Relaxed structures: P63/mmc YSF(0001) on Pnma BiCuS2(100)

4 cells of YSF(0001) on 1 of BiCuS2(100), with [1-210] along [010]; the film is strained by +3.1% and −3.4% in the plane and +0.1% along its normal. The learned potential PET-MAD placed the film on the substrate, for up to three pairs of terminations. DFT then relaxed up to 6 Å on each side of the interface, with the rest of the substrate held and the rest of the film rigid, and the same atoms of each slab alone.

The interface (16 Bi, 16 Cu, 24 F, 56 S and 24 Y atoms), relaxed in r2SCAN+rVV10:
136
Lattice="3.8918 0 0 0 14.3842 0 0 0 64" pbc="T T F"
S 2.921 11.688 6.9
Bi 2.829 6.393 7.302
S 0.97 8.34 7.632
Bi 0.972 13.323 7.601
Cu 2.881 9.821 8.092
S 2.926 1.565 8.484
Cu 0.983 2.727 8.514
S 0.946 4.927 8.592
S 0.979 12.93 10.149
S 2.92 9.768 10.319
Bi 0.971 8.024 10.768
Cu 0.975 4.711 10.869
Bi 2.922 0.879 10.956
Cu 2.926 11.95 10.954
S 2.919 5.727 11.616
S 0.975 2.573 11.701
S 2.919 11.797 13.22
S 0.973 8.614 13.32
Bi 0.973 13.495 13.897
Cu 0.973 2.473 13.987
Cu 2.919 9.665 14.034
Bi 2.919 6.302 14.125
S 2.919 1.422 14.701
S 0.973 4.604 14.801
S 2.919 9.78 16.31
S 0.973 12.962 16.41
Bi 0.973 8.082 16.986
Cu 0.973 4.719 17.076
Cu 2.919 11.911 17.124
Bi 2.919 0.89 17.214
S 2.919 5.77 17.79
S 0.973 2.588 17.89
S 2.919 11.797 19.399
S 0.973 8.614 19.499
Bi 0.973 13.495 20.075
Cu 0.973 2.473 20.166
Cu 2.919 9.665 20.213
Bi 2.919 6.302 20.303
S 2.919 1.422 20.88
S 0.973 4.604 20.98
S 2.919 9.78 22.488
S 0.973 12.962 22.588
Bi 0.973 8.082 23.165
Cu 0.973 4.719 23.255
Cu 2.919 11.911 23.302
Bi 2.919 0.89 23.393
S 2.919 5.77 23.969
S 0.973 2.588 24.069
S 3.018 11.742 25.565
S 1.001 8.599 25.686
Bi 1.111 13.479 26.18
Cu 0.99 2.418 26.347
Cu 2.946 9.623 26.343
Bi 2.651 6.269 26.512
S 2.962 1.258 27.022
S 0.699 4.552 27.179
Cu 3.114 11.504 28.56
S 1.192 12.69 28.64
S 3.487 9.322 28.68
Cu 3.863 5.556 29.132
Bi 3.07 0.676 29.554
S 1.153 2.386 29.864
S 1.908 6.275 30.038
Bi 1.649 8.825 30.437
F 3.179 3.889 31.702
F 3.554 7.949 31.864
F 3.142 1.502 32.288
Y 1.198 2.609 32.597
Y 3.175 5.935 32.621
F 1.223 4.916 32.69
S 3.215 10.943 34.401
S 1.242 0.384 34.507
S 1.315 7.206 34.452
S 3.2 3.749 34.663
Y 1.266 12.188 35.758
Y 3.237 8.722 35.858
Y 3.192 1.298 36.111
Y 1.271 5.002 36.19
S 3.221 6.34 37.442
S 1.288 9.838 37.356
S 3.209 13.327 37.393
S 1.25 2.639 37.493
F 1.27 0.196 40.16
F 3.216 1.427 40.166
Y 1.27 2.61 40.163
F 3.216 3.792 40.16
F 1.27 5.023 40.166
Y 3.216 6.206 40.163
F 1.27 7.388 40.16
F 3.216 8.619 40.166
Y 1.27 9.802 40.163
F 3.216 10.984 40.16
F 1.27 12.215 40.166
Y 3.216 13.398 40.163
S 1.269 2.629 42.899
S 3.215 6.225 42.899
S 1.269 9.822 42.899
S 3.215 13.418 42.899
Y 3.215 1.395 44.344
Y 1.269 4.991 44.344
Y 3.215 8.587 44.344
Y 1.269 12.183 44.344
S 1.27 0.16 45.789
S 3.215 3.756 45.789
S 1.27 7.352 45.789
S 3.215 10.948 45.789
Y 1.27 0.182 48.525
F 3.216 1.365 48.523
F 1.27 2.596 48.528
Y 3.216 3.778 48.525
F 1.27 4.961 48.523
F 3.216 6.192 48.528
Y 1.27 7.374 48.525
F 3.216 8.557 48.523
F 1.27 9.788 48.528
Y 3.216 10.97 48.525
F 1.27 12.153 48.523
F 3.216 13.384 48.528
S 1.27 0.161 51.261
S 3.216 3.757 51.261
S 1.27 7.353 51.261
S 3.216 10.949 51.261
Y 3.215 1.468 52.74
Y 1.269 4.923 52.675
Y 3.215 8.66 52.74
Y 1.269 12.115 52.675
S 1.271 2.662 54.126
S 1.271 9.854 54.126
S 3.215 6.215 54.184
S 3.215 13.408 54.184
Y 3.227 5.891 56.688
Y 3.227 13.083 56.688
F 1.286 4.696 56.995
F 1.286 11.888 56.995
F 1.289 7.078 57.11
F 1.289 14.27 57.11

The strained slab of P63/mmc YSF(0001) alone (24 F, 24 S and 24 Y atoms), relaxed in r2SCAN+rVV10:
72
Lattice="3.8918 0 0 0 14.3842 0 0 0 40.32" pbc="T T F"
F 3.797 7.003 7.155
F 3.368 3.799 7.623
F 3.006 1.504 8.289
F 1.354 4.817 8.62
Y 1.046 2.507 8.706
Y 3.289 5.851 8.662
S 1.284 7.146 10.487
S 3.188 10.915 10.546
S 1.203 0.373 10.599
S 3.22 3.668 10.699
Y 3.209 8.675 11.925
Y 1.239 12.129 11.877
Y 3.168 1.264 12.216
Y 1.271 4.969 12.241
S 1.26 9.765 13.449
S 3.218 6.276 13.511
S 3.183 13.304 13.496
S 1.233 2.627 13.575
F 1.258 0.163 16.248
F 3.204 3.759 16.248
F 1.258 7.355 16.248
F 3.204 10.952 16.248
F 3.204 1.394 16.255
Y 1.258 2.578 16.251
F 1.258 4.99 16.255
Y 3.204 6.174 16.251
F 3.204 8.586 16.255
Y 1.258 9.77 16.251
F 1.258 12.183 16.255
Y 3.204 13.366 16.251
S 1.257 2.597 18.987
S 3.203 6.193 18.987
S 1.257 9.789 18.987
S 3.203 13.385 18.987
Y 3.203 1.363 20.433
Y 1.257 4.959 20.433
Y 3.203 8.555 20.433
Y 1.257 12.151 20.433
S 1.258 0.128 21.878
S 3.203 3.724 21.878
S 1.258 7.32 21.878
S 3.203 10.916 21.878
Y 1.258 0.149 24.614
F 3.204 1.333 24.611
F 1.258 2.564 24.616
Y 3.204 3.745 24.614
F 1.258 4.929 24.611
F 3.204 6.16 24.616
Y 1.258 7.342 24.614
F 3.204 8.525 24.611
F 1.258 9.756 24.616
Y 3.204 10.938 24.614
F 1.258 12.121 24.611
F 3.204 13.352 24.616
S 1.258 0.129 27.35
S 3.204 3.725 27.35
S 1.258 7.321 27.35
S 3.204 10.917 27.35
Y 3.203 1.435 28.828
Y 1.257 4.891 28.764
Y 3.203 8.628 28.828
Y 1.257 12.083 28.764
S 1.259 2.63 30.214
S 1.259 9.822 30.214
S 3.203 6.183 30.272
S 3.203 13.375 30.272
Y 3.215 5.859 32.777
Y 3.215 13.051 32.777
F 1.274 4.664 33.083
F 1.274 11.856 33.083
F 1.277 7.046 33.199
F 1.277 14.238 33.199
